Relaxed structures from a DFT study of these cases:
- MoCl5 adsorbed on a full inhibitor layer of (tert-butyl)(dimethylamino)dimethylsilane (bound by SiMe2(tBu)(NMe2) + H* → SiC6H15* + C2H7N; 2.1 per nm²) on amorphous SiO2 with 4.1 OH per nm²
- the reaction O-H* + MoCl5 → O-MoCl4* + HCl at a full inhibitor layer of (tert-butyl)(dimethylamino)dimethylsilane (bound by SiMe2(tBu)(NMe2) + H* → SiC6H15* + C2H7N; 2.1 per nm²) on amorphous SiO2 with 4.1 OH per nm²
- the reaction O-[C6H15Si]* + MoCl5 → O-MoCl4* + [C6H15Si]Cl at a full inhibitor layer of (tert-butyl)(dimethylamino)dimethylsilane (bound by SiMe2(tBu)(NMe2) + H* → SiC6H15* + C2H7N; 2.1 per nm²) on amorphous SiO2 with 4.1 OH per nm²
- MoCl5 adsorbed on a full inhibitor layer of (tert-butyl)(dimethylamino)dimethylsilane (bound by SiMe2(tBu)(NMe2) + H* → SiC6H15* + C2H7N; 2.1 per nm²), less one molecule per cell, on amorphous SiO2 with 4.1 OH per nm²
- the reaction O-H* + MoCl5 → O-MoCl4* + HCl at a full inhibitor layer of (tert-butyl)(dimethylamino)dimethylsilane (bound by SiMe2(tBu)(NMe2) + H* → SiC6H15* + C2H7N; 2.1 per nm²), less one molecule per cell, on amorphous SiO2 with 4.1 OH per nm²
- the reaction O-[C6H15Si]* + MoCl5 → O-MoCl4* + [C6H15Si]Cl at a full inhibitor layer of (tert-butyl)(dimethylamino)dimethylsilane (bound by SiMe2(tBu)(NMe2) + H* → SiC6H15* + C2H7N; 2.1 per nm²), less one molecule per cell, on amorphous SiO2 with 4.1 OH per nm²

They can include metastable forms and reference structures, such as a clean host or a free molecule. Learned potentials proposed many of the starting structures, and made any amorphous part.

A slab (C18Cl5H54MoO60Si32, net moment 1 μB), relaxed in r2SCAN+rVV10 with the first 34 atoms held:
170
Lattice="12.0481 0 0 -0.1842 12.0409 0 0 0 30" pbc="T T F"
H 6.495 8.504 6
H 1.397 2.37 6.221
H 5.891 4.253 6.189
H 11.44 11.547 6.235
O 0.269 11.591 6.618
O 0.771 2.226 6.933
O 8.161 3.645 7.092
H 10.633 4.226 7.212
Si 6.606 3.958 7.436
Si 6.571 8.685 7.449
Si 0.771 0.764 7.654
O 7.192 10.182 7.744
H 2.94 4.14 7.884
Si 9.444 3.98 8.027
O 5.941 2.668 8.148
O 7.549 7.546 8.092
O 5.076 8.57 8.086
O 2.237 0.405 8.21
O 6.488 5.182 8.481
O 9.145 0.083 8.704
O 11.695 0.874 8.784
O 9.067 5.368 8.81
O 3.884 10.753 8.875
O 9.703 2.679 8.951
Si 7.654 6.183 8.968
Si 7.948 10.878 9.001
Si 3.326 0.06 9.346
Si 10.2 1.178 9.301
Si 4.285 9.267 9.312
O 8.806 9.659 9.647
O 2.968 8.441 9.835
O 6.863 11.426 10.101
O 5.329 9.28 10.562
O 2.308 11.819 10.685
Si 3.01 4.3 9.326
O 3.047 5.896 9.445
O 4.47 1.159 9.66
Si 5.354 2.514 9.656
O 4.367 3.735 9.991
O 1.788 3.623 10.152
O 7.294 6.475 10.507
Si 2.875 7.018 10.561
O 6.529 2.633 10.769
O 10.326 1.091 10.906
O 1.423 6.781 11.245
Si 9.2 9.475 11.216
O 11.719 3.27 11.548
O 10.68 10.013 11.509
O 4.144 7.032 11.581
O 9.025 3.168 11.734
Si 1.285 3.322 11.664
O 9.014 7.962 11.727
Si 7.105 11.478 11.72
Si 10.434 2.364 11.918
Si 4.992 8.393 11.921
Si 7.582 2.464 11.982
Si 7.68 7.066 11.951
Si 1.974 0.294 12.121
O 7.88 0.88 12.094
O 8.195 10.371 12.094
O 1.957 1.93 12.204
O 0.283 11.848 12.349
O 6.423 7.942 12.527
O 1.677 4.581 12.646
Si 1.165 6.132 12.706
Si 11.37 10.652 12.822
O 5.899 11.215 12.773
O 4.002 9.248 12.873
O 8.017 5.873 12.965
O 11.684 6.191 13.252
O 2.695 11.598 13.251
O 10.711 1.839 13.411
O 0.206 9.423 13.403
O 7.046 2.897 13.452
O 1.91 7.195 13.7
Si 3.348 10.275 13.936
O 10.303 11.307 13.875
Si 1.126 8.485 14.348
Si 8.612 5.59 14.438
Si 5.909 11.347 14.414
Si 10.199 0.764 14.5
O 9.369 4.148 14.461
O 6.108 0.868 14.789
O 8.662 1.17 14.842
Si 7.264 1.997 14.805
Si 11.275 6.517 14.808
O 9.687 6.767 14.812
O 2.296 9.458 14.876
O 4.484 10.794 14.937
H 1.905 2.017 15.057
H 4.306 4.068 15.12
H 10.114 4.075 15.073
O 7.067 10.521 15.154
H 0.655 3.221 15.353
O 0.069 7.799 15.388
O 7.443 5.628 15.543
O 11.616 5.21 15.715
C 1.301 2.489 15.837
H 7.234 4.729 15.845
O 11.002 0.883 15.876
H 1.617 11.46 15.926
H 5.067 5.412 15.971
H 5.073 8.534 15.953
H 9.846 9.941 16.017
O 6.957 2.903 16.118
C 4.56 4.458 16.111
H 4.078 1.342 16.331
H 0.201 5.311 16.441
H 6.42 7.468 16.371
H 9.101 8.383 16.361
H 1.99 3.029 16.489
H 3.621 4.652 16.635
C 9.172 9.416 16.699
Si 7.522 10.261 16.739
Si 0.322 1.196 16.752
C 5.649 8.12 16.782
C 1.108 11.662 16.867
Si 5.566 3.196 17.043
H 0.449 10.817 17.077
H 8.729 0.417 17.268
C 4.501 1.685 17.275
H 4.964 7.492 17.371
H 4.514 10.56 17.394
H 6.986 0.469 17.505
H 1.876 11.704 17.645
C 7.687 11.889 17.628
H 5.01 0.843 17.74
C 6.224 9.219 17.674
H 9.617 9.426 17.698
H 9.85 2.458 17.804
H 3.672 1.965 17.933
H 11.109 3.695 17.857
H 6.972 5.724 18.018
H 8.164 4.423 18.124
Cl 1.499 5.735 18.175
C 5.077 10.087 18.201
C 10.724 2.804 18.362
Cl 10.433 6.559 18.438
C 11.792 1.711 18.476
C 7.278 4.854 18.6
H 7.737 7.903 18.559
H 10.245 12.034 18.588
C 6.154 3.823 18.733
H 7.82 11.717 18.7
Cl 1.581 8.874 18.752
H 4.379 9.448 18.759
H 1.377 3.12 18.876
H 4.607 5.365 18.889
C 6.945 8.585 18.873
H 5.426 10.861 18.89
H 7.532 2.176 19.143
C 11.204 0.481 19.182
C 0.924 2.225 19.308
H 1.705 1.465 19.415
H 10.382 3.113 19.358
C 4.956 4.484 19.432
H 11.791 11.778 19.398
H 4.108 3.801 19.544
Mo 0.237 7.256 19.455
H 6.228 8.007 19.47
H 7.389 9.336 19.533
C 6.663 2.661 19.594
H 7.574 5.208 19.596
H 5.897 1.898 19.758
H 10.753 0.774 20.138
H 0.587 2.486 20.318
H 5.248 4.808 20.438
H 6.969 3.038 20.577
Cl 11.061 8.747 20.706
Cl 0.755 6.08 21.278

A slab (C18Cl5H54MoO60Si32, net moment 1 μB), relaxed in r2SCAN+rVV10 with the first 34 atoms held:
170
Lattice="12.0481 0 0 -0.1842 12.0409 0 0 0 30" pbc="T T F"
H 6.495 8.504 6
H 1.397 2.37 6.221
H 5.891 4.253 6.189
H 11.44 11.547 6.235
O 0.269 11.591 6.618
O 0.771 2.226 6.933
O 8.161 3.645 7.092
H 10.633 4.226 7.212
Si 6.606 3.958 7.436
Si 6.571 8.685 7.449
Si 0.771 0.764 7.654
O 7.192 10.182 7.744
H 2.94 4.14 7.884
Si 9.444 3.98 8.027
O 5.941 2.668 8.148
O 7.549 7.546 8.092
O 5.076 8.57 8.086
O 2.237 0.405 8.21
O 6.488 5.182 8.481
O 9.145 0.083 8.704
O 11.695 0.874 8.784
O 9.067 5.368 8.81
O 3.884 10.753 8.875
O 9.703 2.679 8.951
Si 7.654 6.183 8.968
Si 7.948 10.878 9.001
Si 3.326 0.06 9.346
Si 10.2 1.178 9.301
Si 4.285 9.267 9.312
O 8.806 9.659 9.647
O 2.968 8.441 9.835
O 6.863 11.426 10.101
O 5.329 9.28 10.562
O 2.308 11.819 10.685
Si 3.015 4.301 9.327
O 3.046 5.896 9.456
O 4.474 1.159 9.663
Si 5.361 2.514 9.662
O 4.374 3.737 9.992
O 1.794 3.615 10.144
O 7.269 6.46 10.505
Si 2.866 7.02 10.57
O 6.535 2.635 10.783
O 10.327 1.092 10.907
Si 9.218 9.469 11.206
O 1.42 6.78 11.262
O 11.727 3.271 11.544
O 10.7 9.994 11.493
O 4.141 7.041 11.588
Si 1.294 3.324 11.66
O 9.006 7.95 11.689
Si 7.117 11.459 11.727
O 9.038 3.169 11.771
Si 10.451 2.36 11.923
Si 7.66 7.082 11.928
Si 4.972 8.411 11.921
Si 7.595 2.45 11.992
Si 1.975 0.297 12.119
O 7.887 0.866 12.085
O 8.221 10.364 12.091
O 1.959 1.93 12.199
O 0.287 11.84 12.339
O 6.415 7.978 12.526
O 1.704 4.577 12.637
Si 1.181 6.124 12.731
Si 11.393 10.627 12.81
O 5.948 11.168 12.82
O 3.988 9.264 12.875
O 7.967 5.937 13.013
O 11.715 6.152 13.305
O 2.7 11.616 13.252
O 10.722 1.854 13.422
O 0.232 9.393 13.37
O 7.087 2.844 13.483
O 1.947 7.193 13.701
Si 3.33 10.289 13.944
O 10.331 11.286 13.861
Si 1.142 8.473 14.347
Si 10.268 0.74 14.506
Si 5.926 11.276 14.467
Si 8.339 6.175 14.579
O 9.69 7.068 14.658
O 6.165 0.796 14.848
Si 7.314 1.918 14.816
Si 11.212 6.573 14.818
O 8.726 1.125 14.853
H 1.699 2.242 14.867
H 4.601 4.122 14.862
H 6.736 7.701 14.863
O 2.282 9.476 14.882
O 4.467 10.788 14.949
O 8.706 4.802 15.34
O 7.127 6.948 15.318
O 7.002 10.387 15.265
O 0.104 7.787 15.387
H 0.59 3.463 15.512
H 5.393 5.502 15.635
H 8.035 4.184 15.697
C 1.265 2.65 15.785
C 4.819 4.595 15.825
O 11.339 5.328 15.838
O 11.114 0.839 15.852
H 10.505 4.834 15.91
H 1.932 11.715 16.048
O 7.082 2.872 16.108
H 9.628 9.504 16.225
H 3.862 4.891 16.262
H 4.728 8.661 16.267
H 4.129 1.55 16.35
H 2.084 3.08 16.364
Si 0.396 1.305 16.733
Si 5.689 3.388 16.939
H 8.762 8.13 16.912
Si 7.372 10.207 16.906
C 1.318 11.866 16.936
H 5.775 7.463 17.043
C 8.928 9.202 17.009
H 0.741 10.952 17.102
H 8.846 0.258 17.244
C 5.155 8.338 17.219
C 4.555 1.956 17.269
H 4.445 10.997 17.443
H 7.124 0.565 17.471
C 7.736 11.882 17.641
H 9.824 2.426 17.683
H 7.234 5.888 17.67
Cl 1.82 6.208 17.689
H 5.041 1.141 17.802
H 10.985 3.77 17.75
H 2.003 11.985 17.78
H 3.729 2.305 17.896
H 4.318 8.033 17.861
C 5.93 9.458 17.918
H 8.352 4.561 18.014
H 9.41 9.376 17.975
C 10.653 2.858 18.252
C 4.925 10.548 18.315
C 11.809 1.868 18.42
C 7.462 5.084 18.373
C 6.283 4.126 18.571
H 4.806 5.745 18.587
H 10.595 0.055 18.664
H 1.248 3.45 18.698
H 7.856 11.779 18.723
Cl 10.779 6.565 18.809
H 4.135 10.102 18.93
H 5.391 11.34 18.906
H 7.246 8.069 18.993
H 7.536 2.409 19.097
C 11.333 0.644 19.213
C 0.895 2.545 19.2
H 10.263 3.157 19.233
C 5.111 4.894 19.201
C 6.557 8.89 19.202
H 1.75 1.877 19.341
H 7.726 5.547 19.331
H 4.234 4.258 19.361
C 6.722 3.003 19.522
Mo 0.872 7.067 19.483
Cl 0.291 9.235 19.469
H -0.063 12.027 19.463
H 5.9 2.327 19.768
H 7.1 9.651 19.77
H 5.763 8.504 19.852
H 10.871 0.961 20.155
H 0.543 2.837 20.196
H 5.407 5.288 20.18
Cl 2.888 7.701 20.426
H 7.086 3.437 20.46
Cl 0.524 5.791 21.298

A slab (C18Cl5H54MoO60Si32, net moment 1 μB), relaxed in r2SCAN+rVV10 with the first 34 atoms held:
170
Lattice="12.0481 0 0 -0.1842 12.0409 0 0 0 30" pbc="T T F"
H 6.495 8.504 6
H 1.397 2.37 6.221
H 5.891 4.253 6.189
H 11.44 11.547 6.235
O 0.269 11.591 6.618
O 0.771 2.226 6.933
O 8.161 3.645 7.092
H 10.633 4.226 7.212
Si 6.606 3.958 7.436
Si 6.571 8.685 7.449
Si 0.771 0.764 7.654
O 7.192 10.182 7.744
H 2.94 4.14 7.884
Si 9.444 3.98 8.027
O 5.941 2.668 8.148
O 7.549 7.546 8.092
O 5.076 8.57 8.086
O 2.237 0.405 8.21
O 6.488 5.182 8.481
O 9.145 0.083 8.704
O 11.695 0.874 8.784
O 9.067 5.368 8.81
O 3.884 10.753 8.875
O 9.703 2.679 8.951
Si 7.654 6.183 8.968
Si 7.948 10.878 9.001
Si 3.326 0.06 9.346
Si 10.2 1.178 9.301
Si 4.285 9.267 9.312
O 8.806 9.659 9.647
O 2.968 8.441 9.835
O 6.863 11.426 10.101
O 5.329 9.28 10.562
O 2.308 11.819 10.685
Si 3.014 4.3 9.327
O 3.043 5.896 9.456
O 4.474 1.159 9.662
Si 5.36 2.514 9.662
O 4.373 3.737 9.992
O 1.793 3.613 10.144
O 7.269 6.46 10.505
Si 2.865 7.02 10.571
O 6.535 2.637 10.782
O 10.327 1.092 10.907
Si 9.218 9.47 11.206
O 1.42 6.779 11.263
O 11.727 3.27 11.543
O 10.699 9.996 11.497
O 4.142 7.04 11.586
Si 1.294 3.323 11.66
O 9.007 7.951 11.688
Si 7.116 11.459 11.727
O 9.037 3.169 11.772
Si 10.45 2.36 11.923
Si 7.662 7.081 11.928
Si 4.973 8.409 11.921
Si 7.594 2.45 11.991
Si 1.977 0.296 12.12
O 7.886 0.866 12.082
O 8.22 10.364 12.092
O 1.958 1.929 12.199
O 0.29 11.837 12.342
O 6.417 7.977 12.524
O 1.703 4.575 12.637
Si 1.181 6.123 12.732
Si 11.394 10.626 12.815
O 5.948 11.17 12.821
O 3.99 9.263 12.875
O 7.971 5.937 13.012
O 11.716 6.149 13.308
O 2.703 11.614 13.251
O 10.722 1.853 13.422
O 0.228 9.389 13.374
O 7.084 2.844 13.482
O 1.947 7.191 13.702
Si 3.332 10.287 13.944
O 10.335 11.287 13.869
Si 1.142 8.47 14.349
Si 10.267 0.742 14.508
Si 5.925 11.277 14.469
Si 8.337 6.179 14.579
O 9.69 7.07 14.656
O 6.161 0.797 14.849
O 8.721 1.122 14.848
Si 7.311 1.918 14.815
H 1.632 2.272 14.832
Si 11.211 6.572 14.821
H 6.732 7.704 14.846
H 4.617 4.118 14.86
O 2.282 9.474 14.88
O 4.467 10.786 14.95
O 8.701 4.807 15.342
O 7.123 6.956 15.309
O 7.002 10.388 15.266
O 0.106 7.782 15.391
H 0.61 3.503 15.589
H 5.384 5.502 15.65
H 8.029 4.186 15.695
C 1.265 2.654 15.789
C 4.819 4.588 15.828
O 11.331 5.327 15.842
O 11.103 0.856 15.859
H 10.495 4.836 15.914
H 1.933 11.731 16.01
O 7.085 2.872 16.108
H 9.624 9.512 16.215
H 2.133 3.023 16.339
H 3.853 4.867 16.257
H 4.726 8.657 16.275
H 4.144 1.534 16.361
Si 0.398 1.304 16.73
Si 5.694 3.385 16.944
H 8.768 8.136 16.91
Si 7.372 10.209 16.907
C 1.313 11.854 16.898
H 5.787 7.462 17.038
C 8.931 9.208 17.005
H 0.732 10.938 17.03
H 8.833 0.269 17.238
C 5.162 8.332 17.223
C 4.565 1.948 17.278
H 7.111 0.563 17.478
H 4.44 10.988 17.455
C 7.729 11.886 17.642
H 9.87 2.488 17.71
H 7.218 5.896 17.664
Cl 1.814 6.14 17.678
H 1.993 11.942 17.75
H 5.054 1.14 17.818
H 11.071 3.793 17.795
H 3.735 2.296 17.901
H 4.331 8.018 17.869
C 5.933 9.454 17.922
H 8.353 4.584 18.012
H 9.421 9.386 17.967
C 10.714 2.884 18.284
C 4.925 10.539 18.324
C 11.838 1.854 18.43
C 7.458 5.097 18.37
C 6.291 4.125 18.573
H 4.793 5.726 18.596
H 10.557 0.088 18.654
H 1.333 3.38 18.725
H 7.857 11.783 18.723
Cl 10.769 6.584 18.836
H 4.138 10.087 18.94
H 5.389 11.331 18.917
H 7.262 8.071 18.99
H 7.571 2.427 19.093
C 11.327 0.633 19.204
C 0.95 2.48 19.214
C 5.113 4.881 19.21
C 6.567 8.885 19.203
H 1.782 1.781 19.34
H 10.336 3.179 19.271
H 7.716 5.567 19.326
H 4.246 4.234 19.378
Cl 0.358 9.215 19.406
H -0.093 11.978 19.425
C 6.748 3.007 19.52
Mo 0.888 7.03 19.463
H 5.937 2.318 19.766
H 7.104 9.649 19.774
H 5.777 8.49 19.853
H 10.894 0.946 20.161
H 0.614 2.768 20.217
H 5.412 5.282 20.185
Cl 2.896 7.648 20.43
H 7.106 3.444 20.46
Cl 0.536 5.733 21.267

A slab (C18H54O60Si32), relaxed in r2SCAN+rVV10 with the first 34 atoms held:
164
Lattice="12.0481 0 0 -0.1842 12.0409 0 0 0 27.5" pbc="T T F"
H 6.495 8.504 6
H 1.397 2.37 6.221
H 5.891 4.253 6.189
H 11.44 11.547 6.235
O 0.269 11.591 6.618
O 0.771 2.226 6.933
O 8.161 3.645 7.092
H 10.633 4.226 7.212
Si 6.606 3.958 7.436
Si 6.571 8.685 7.449
Si 0.771 0.764 7.654
O 7.192 10.182 7.743
H 2.94 4.14 7.884
Si 9.444 3.98 8.027
O 5.941 2.668 8.148
O 7.549 7.546 8.092
O 5.076 8.57 8.086
O 2.237 0.405 8.21
O 6.488 5.182 8.481
O 9.145 0.083 8.704
O 11.695 0.874 8.784
O 9.067 5.368 8.81
O 3.884 10.753 8.875
O 9.703 2.679 8.951
Si 7.654 6.183 8.968
Si 7.948 10.878 9
Si 3.326 0.06 9.347
Si 10.2 1.178 9.301
Si 4.285 9.267 9.312
O 8.806 9.659 9.647
O 2.968 8.441 9.835
O 6.863 11.426 10.101
O 5.329 9.28 10.562
O 2.308 11.819 10.685
Si 3.013 4.301 9.327
O 3.041 5.896 9.458
O 4.474 1.159 9.663
Si 5.359 2.514 9.661
O 4.372 3.736 9.992
O 1.791 3.614 10.143
O 7.268 6.462 10.504
Si 2.862 7.02 10.572
O 6.537 2.637 10.778
O 10.331 1.095 10.907
Si 9.22 9.472 11.205
O 1.418 6.778 11.268
O 10.701 9.999 11.495
O 11.73 3.274 11.553
O 4.14 7.041 11.587
Si 1.298 3.326 11.662
O 9.008 7.953 11.687
Si 7.118 11.46 11.727
O 9.039 3.171 11.773
Si 10.453 2.361 11.926
Si 7.664 7.083 11.926
Si 4.973 8.409 11.921
Si 7.595 2.451 11.988
Si 1.978 0.298 12.12
O 7.889 0.868 12.081
O 8.221 10.364 12.091
O 1.961 1.931 12.197
O 0.293 11.838 12.35
O 6.415 7.974 12.527
O 1.718 4.576 12.636
Si 1.19 6.122 12.741
Si 11.392 10.627 12.816
O 5.951 11.172 12.821
O 3.993 9.266 12.874
O 7.979 5.938 13.007
O 2.71 11.623 13.25
O 11.732 6.128 13.336
O 10.719 1.854 13.426
O 0.221 9.389 13.381
O 7.079 2.846 13.475
O 1.955 7.203 13.698
Si 3.335 10.293 13.942
O 10.325 11.289 13.862
Si 1.145 8.475 14.353
Si 10.258 0.741 14.508
Si 5.928 11.279 14.468
Si 8.355 6.17 14.572
O 9.705 7.062 14.659
O 6.158 0.799 14.849
Si 7.303 1.925 14.811
H 1.68 2.19 14.847
Si 11.228 6.568 14.845
H 6.709 7.652 14.819
O 8.715 1.133 14.851
H 4.512 4.151 14.916
O 2.28 9.488 14.878
O 4.472 10.786 14.949
O 8.717 4.792 15.326
O 7.137 6.941 15.308
O 7.008 10.394 15.266
O 0.12 7.785 15.4
H 0.575 3.433 15.452
H 5.386 5.508 15.639
H 8.036 4.185 15.682
C 1.248 2.629 15.751
O 11.092 0.835 15.863
C 4.79 4.623 15.864
H 10.517 4.828 15.922
O 11.337 5.349 15.895
O 7.065 2.886 16.097
H 1.837 11.644 16.078
H 9.615 9.466 16.22
H 2.068 3.079 16.313
H 3.865 4.954 16.344
H 4.731 8.666 16.257
H 4.13 1.555 16.352
Si 0.372 1.319 16.738
Si 5.681 3.399 16.943
H 8.735 8.11 16.923
Si 7.372 10.202 16.905
H 5.775 7.468 17.034
C 8.918 9.179 17.012
C 1.284 11.878 16.988
H 8.864 0.241 17.244
C 5.152 8.341 17.211
C 4.552 1.961 17.273
H 0.711 10.99 17.265
H 4.443 11.002 17.432
H 7.145 0.564 17.468
H 9.8 2.451 17.65
C 7.75 11.874 17.641
H 10.935 3.814 17.741
H 7.193 5.907 17.665
H 2.209 0.017 17.772
H 5.042 1.149 17.804
H 4.31 8.032 17.842
H 3.722 2.307 17.896
C 5.924 9.462 17.912
H 8.347 4.602 17.967
H 9.407 9.362 17.972
C 10.613 2.894 18.232
C 4.921 10.554 18.304
C 11.786 1.926 18.413
C 7.458 5.103 18.355
H 1.199 3.541 18.628
C 6.304 4.12 18.573
H 10.574 0.127 18.723
H 4.798 5.708 18.653
H 7.868 11.774 18.724
H 4.127 10.113 18.919
H 5.388 11.346 18.895
H 7.604 2.423 19.041
H 7.223 8.067 19
C 11.33 0.719 19.243
C 0.867 2.646 19.161
H 10.203 3.175 19.21
C 5.136 4.856 19.247
C 6.54 8.894 19.203
H 1.734 1.996 19.314
H 7.735 5.564 19.311
H 4.279 4.2 19.421
H 0.117 0.057 19.485
C 6.788 2.991 19.493
H 5.986 2.294 19.745
H 7.086 9.654 19.77
H 5.742 8.515 19.852
H 10.89 1.059 20.188
H 0.521 2.962 20.151
H 5.455 5.241 20.222
H 7.163 3.415 20.432

A slab (C18H54O60Si32), relaxed in r2SCAN+rVV10 with the first 34 atoms held:
164
Lattice="12.0481 0 0 -0.1842 12.0409 0 0 0 27.5" pbc="T T F"
H 6.495 8.504 6
H 1.397 2.37 6.221
H 5.891 4.253 6.189
H 11.44 11.547 6.235
O 0.269 11.591 6.618
O 0.771 2.226 6.933
O 8.161 3.645 7.092
H 10.633 4.226 7.212
Si 6.606 3.958 7.436
Si 6.571 8.685 7.449
Si 0.771 0.764 7.654
O 7.192 10.182 7.743
H 2.94 4.14 7.884
Si 9.444 3.98 8.027
O 5.941 2.668 8.148
O 7.549 7.546 8.092
O 5.076 8.57 8.086
O 2.237 0.405 8.21
O 6.488 5.182 8.481
O 9.145 0.083 8.704
O 11.695 0.874 8.784
O 9.067 5.368 8.81
O 3.884 10.753 8.875
O 9.703 2.679 8.951
Si 7.654 6.183 8.968
Si 7.948 10.878 9
Si 3.326 0.06 9.347
Si 10.2 1.178 9.301
Si 4.285 9.267 9.312
O 8.806 9.659 9.647
O 2.968 8.441 9.835
O 6.863 11.426 10.101
O 5.329 9.28 10.562
O 2.308 11.819 10.685
Si 3.014 4.301 9.327
O 3.044 5.897 9.457
O 4.474 1.159 9.663
Si 5.36 2.514 9.661
O 4.372 3.736 9.993
O 1.792 3.615 10.144
O 7.269 6.462 10.504
Si 2.862 7.02 10.571
O 6.536 2.637 10.778
O 10.33 1.095 10.907
Si 9.219 9.473 11.206
O 1.417 6.775 11.264
O 10.7 10.001 11.496
O 11.731 3.273 11.552
O 4.139 7.041 11.587
Si 1.298 3.326 11.662
O 9.009 7.954 11.689
Si 7.117 11.461 11.727
O 9.039 3.171 11.771
Si 10.453 2.362 11.924
Si 7.666 7.082 11.926
Si 4.973 8.408 11.921
Si 7.595 2.453 11.988
Si 1.978 0.298 12.12
O 7.888 0.869 12.083
O 8.219 10.365 12.092
O 1.962 1.931 12.198
O 0.292 11.839 12.351
O 6.415 7.97 12.528
O 1.716 4.576 12.638
Si 1.188 6.122 12.738
Si 11.39 10.63 12.818
O 5.948 11.174 12.82
O 3.996 9.265 12.877
O 7.984 5.936 13.005
O 2.71 11.621 13.248
O 11.731 6.128 13.334
O 10.718 1.856 13.425
O 0.218 9.392 13.384
O 7.08 2.851 13.475
O 1.952 7.205 13.694
Si 3.335 10.292 13.942
O 10.325 11.292 13.865
Si 1.143 8.475 14.353
Si 10.256 0.745 14.508
Si 5.925 11.283 14.466
Si 8.355 6.167 14.572
O 9.705 7.059 14.664
O 6.154 0.806 14.844
Si 7.301 1.928 14.81
Si 11.229 6.566 14.845
H 6.684 7.618 14.784
O 8.713 1.135 14.85
H 1.714 2.182 14.868
H 4.513 4.138 14.919
O 2.281 9.487 14.877
O 4.47 10.789 14.951
O 8.718 4.791 15.33
O 7.134 6.94 15.3
O 7.007 10.404 15.265
H 0.588 3.422 15.444
O 0.122 7.782 15.401
H 5.371 5.502 15.648
H 8.036 4.184 15.685
C 1.26 2.623 15.761
O 11.089 0.843 15.864
C 4.783 4.611 15.869
H 10.523 4.824 15.922
O 11.342 5.345 15.893
O 7.065 2.885 16.098
H 1.836 11.634 16.086
H 9.626 9.506 16.224
H 2.064 3.082 16.337
H 3.853 4.932 16.346
H 4.716 8.678 16.267
H 4.14 1.537 16.362
Si 0.372 1.314 16.74
Si 5.68 3.391 16.948
H 8.753 8.127 16.89
Si 7.372 10.208 16.903
H 5.779 7.475 17.009
C 8.925 9.196 17.004
C 1.27 11.863 16.989
H 8.845 0.26 17.239
C 5.154 8.341 17.208
H 0.684 10.977 17.246
C 4.557 1.95 17.281
H 7.124 0.561 17.479
H 4.446 11.001 17.455
H 9.816 2.479 17.648
C 7.739 11.88 17.643
H 7.174 5.913 17.67
H 5.051 1.143 17.818
H 10.968 3.827 17.764
H 1.998 12.026 17.788
H 3.725 2.294 17.902
H 4.325 8.019 17.85
C 5.931 9.457 17.913
H 8.339 4.617 17.969
H 9.405 9.362 17.972
C 10.631 2.905 18.242
C 4.928 10.545 18.321
C 11.79 1.919 18.418
C 7.446 5.109 18.358
C 6.301 4.116 18.577
H 10.553 0.133 18.71
H 1.223 3.514 18.655
H 4.777 5.688 18.656
H 7.867 11.779 18.725
H 4.137 10.095 18.934
H 5.396 11.33 18.918
H 7.623 2.437 19.047
H 7.246 8.062 18.979
C 11.315 0.71 19.237
C 0.879 2.616 19.176
H 10.218 3.178 19.22
C 6.556 8.879 19.194
H 1.738 1.954 19.322
C 5.127 4.842 19.251
H 7.72 5.571 19.314
H 4.277 4.177 19.43
H 0.092 0.036 19.476
C 6.796 2.992 19.497
H 6.003 2.282 19.743
H 5.764 8.483 19.841
H 7.097 9.637 19.77
H 10.877 1.049 20.183
H 0.534 2.924 20.17
H 5.445 5.233 20.224
H 7.16 3.42 20.439
